Relaxed structures: I4/mmm Bi2O2Se(103) on F-43m AlP(110)

2 cells of Bi2O2Se(103) on 3 of AlP(110), with [010] along [1-10]; the film is strained by −0.5% and −2.9% in the plane and +2.8% along its normal. The learned potential PET-MAD placed the film on the substrate, for up to three pairs of terminations. DFT then relaxed up to 6 Å on each side of the interface, with the rest of the substrate held and the rest of the film rigid, and the same atoms of each slab alone.

The interface (30 Al, 32 Bi, 32 O, 30 P and 16 Se atoms), relaxed in r2SCAN+rVV10:
140
Lattice="3.8633 0 0 0 16.3908 0 0 0 56" pbc="T T F"
P 3.858 1.223 7.391
P 3.858 6.686 7.391
P 3.858 12.15 7.391
Al 1.927 2.326 7.999
Al 1.927 7.79 7.999
Al 1.927 13.253 7.999
Al 3.863 0.003 9.414
Al 3.863 5.466 9.414
Al 3.863 10.93 9.414
P 1.93 4.099 9.508
P 1.93 9.562 9.508
P 1.93 15.026 9.508
P 0 1.342 11.407
Al 1.933 2.717 11.446
P 0 6.806 11.407
Al 1.933 8.181 11.446
P 0 12.269 11.407
Al 1.933 13.644 11.446
Al 0 0 13.354
P 1.932 4.098 13.354
Al 0 5.464 13.354
P 1.932 9.561 13.354
Al 0 10.927 13.354
P 1.932 15.025 13.354
P 0 1.366 15.285
Al 1.932 2.732 15.285
P 0 6.83 15.285
Al 1.932 8.195 15.285
P 0 12.293 15.285
Al 1.932 13.659 15.285
Al 0 0 17.217
P 1.932 4.098 17.217
Al 0 5.464 17.217
P 1.932 9.561 17.217
Al 0 10.927 17.217
P 1.932 15.025 17.217
P 0 1.366 19.149
Al 1.932 2.732 19.149
P 0 6.83 19.149
Al 1.932 8.195 19.149
P 0 12.293 19.149
Al 1.932 13.659 19.149
Al 0 10.899 21.038
Al 0.006 0.013 21.096
P 1.931 4.107 21.069
Al 3.86 5.449 21.063
P 1.932 9.526 21.103
P 1.935 15.024 21.117
P 3.86 12.277 22.927
P 0.028 1.464 22.975
Al 1.962 2.806 23.046
P 3.844 6.766 23.03
Al 1.905 8.111 23.021
Al 1.934 13.629 23.057
Al 3.741 10.755 24.703
Al 0.049 0.077 24.848
Al 0.055 5.366 24.922
P 1.977 15.122 24.939
P 1.823 9.415 24.961
P 1.983 4.005 25.084
O 3.68 11.83 26.051
O 0.105 0.776 26.524
Se 0.127 6.375 27.211
Bi 1.505 11.769 27.341
Bi 0.077 2.892 27.463
Bi 1.893 16.003 27.561
Bi 2.015 8.427 27.686
Se 0.073 13.943 28.219
O 1.999 2.035 28.286
O 0.261 10.031 28.316
O 0.081 3.443 29.691
O 2.03 11.606 29.838
Bi 0.116 10.578 30.517
Se 0.09 0.09 30.575
Bi 2.012 2.367 30.57
Bi 0.089 5.628 30.623
Bi 2.02 13.768 30.641
Se 2.038 8.056 30.659
O 2.023 4.699 31.4
O 0.097 12.838 31.436
O 0.092 5.972 32.833
O 2.023 14.167 32.833
Bi 2.023 0.047 33.466
Bi 0.091 8.242 33.466
Se 0.091 2.516 33.573
Se 2.023 10.711 33.573
Bi 2.025 5.032 33.673
Bi 0.093 13.227 33.673
O 2.022 7.277 34.309
O 0.091 15.472 34.309
O 2.023 0.378 35.723
O 0.092 8.573 35.723
Bi 2.023 2.648 36.356
Bi 0.091 10.844 36.356
Se 0.091 5.117 36.462
Se 2.023 13.312 36.462
Bi 2.025 7.633 36.563
Bi 0.093 15.829 36.563
O 0.091 1.683 37.198
O 2.022 9.878 37.198
O 2.023 2.979 38.612
O 0.092 11.175 38.612
Bi 2.023 5.25 39.245
Bi 0.091 13.445 39.245
Se 0.091 7.718 39.352
Se 2.023 15.914 39.352
Bi 0.093 2.039 39.452
Bi 2.025 10.235 39.452
O 0.091 4.284 40.088
O 2.022 12.479 40.088
O 2.023 5.58 41.502
O 0.092 13.776 41.502
Bi 2.023 7.851 42.135
Bi 0.091 16.046 42.135
Se 2.023 2.124 42.242
Se 0.091 10.32 42.242
Bi 0.093 4.64 42.342
Bi 2.025 12.836 42.342
O 0.091 6.885 42.978
O 2.022 15.081 42.978
O 0.087 0.029 44.357
O 2.019 8.225 44.357
Bi 0.089 2.246 44.925
Bi 2.02 10.441 44.925
Se 2.027 4.739 45.164
Se 0.095 12.934 45.164
Bi 0.095 7.265 45.304
Bi 2.027 15.461 45.304
O 2.021 1.346 45.823
O 0.089 9.541 45.823
O 0.084 2.567 47.214
O 2.016 10.762 47.214
Bi 0.069 4.69 47.81
Se 2.018 7.447 47.775
Bi 2.001 12.885 47.81
Se 0.086 15.643 47.775
Bi 2.016 1.578 48.032
Bi 0.084 9.773 48.032
O 2.013 3.85 48.631
O 0.082 12.045 48.631

The strained slab of I4/mmm Bi2O2Se(103) alone (32 Bi, 32 O and 16 Se atoms), relaxed in r2SCAN+rVV10:
80
Lattice="3.8633 0 0 0 16.3908 0 0 0 34.56" pbc="T T F"
O 0.024 0.813 6.507
O 2.091 9.008 6.507
Bi 0.04 3.131 7.142
Bi 2.073 11.326 7.142
Bi 1.818 0 7.348
Bi 0.293 8.196 7.347
Se 1.975 5.378 7.389
Se 0.143 13.573 7.389
O 1.972 2.104 7.978
O 0.143 10.299 7.978
O 0.062 3.332 9.35
O 2.055 11.528 9.35
Bi 0.079 5.621 9.906
Bi 2.04 13.816 9.906
Se 1.958 8.116 9.987
Se 0.159 16.311 9.987
Bi 1.986 2.454 10.23
Bi 0.132 10.649 10.23
O 2 4.652 10.826
O 0.117 12.848 10.826
O 0.093 5.982 12.213
O 2.024 14.177 12.213
Bi 2.023 0.057 12.846
Bi 0.092 8.252 12.846
Se 0.092 2.526 12.953
Se 2.023 10.721 12.953
Bi 2.025 5.042 13.053
Bi 0.094 13.237 13.053
O 2.023 7.287 13.689
O 0.091 15.482 13.689
O 2.024 0.388 15.102
O 0.093 8.583 15.102
Bi 2.023 2.658 15.736
Bi 0.092 10.854 15.736
Se 0.092 5.127 15.842
Se 2.023 13.322 15.842
Bi 2.025 7.643 15.942
Bi 0.094 15.839 15.942
O 0.091 1.693 16.578
O 2.023 9.888 16.578
O 2.024 2.989 17.992
O 0.093 11.185 17.992
Bi 2.023 5.26 18.625
Bi 0.092 13.455 18.625
Se 0.092 7.729 18.732
Se 2.023 15.924 18.732
Bi 0.094 2.049 18.832
Bi 2.025 10.245 18.832
O 0.091 4.294 19.468
O 2.023 12.489 19.468
O 2.024 5.591 20.882
O 0.093 13.786 20.882
Bi 2.023 7.861 21.515
Bi 0.092 16.056 21.515
Se 2.023 2.134 21.622
Se 0.092 10.33 21.622
Bi 0.094 4.651 21.722
Bi 2.025 12.846 21.722
O 0.091 6.895 22.358
O 2.023 15.091 22.358
O 0.088 0.04 23.737
O 2.02 8.235 23.737
Bi 0.09 2.256 24.305
Bi 2.021 10.452 24.305
Se 2.027 4.749 24.544
Se 0.096 12.944 24.544
Bi 0.096 7.275 24.684
Bi 2.028 15.471 24.684
O 2.022 1.356 25.203
O 0.09 9.551 25.203
O 0.085 2.577 26.594
O 2.017 10.773 26.594
Bi 0.07 4.7 27.19
Se 2.019 7.458 27.155
Bi 2.001 12.896 27.19
Se 0.087 15.653 27.155
Bi 2.017 1.588 27.411
Bi 0.085 9.784 27.411
O 2.014 3.86 28.011
O 0.083 12.055 28.011
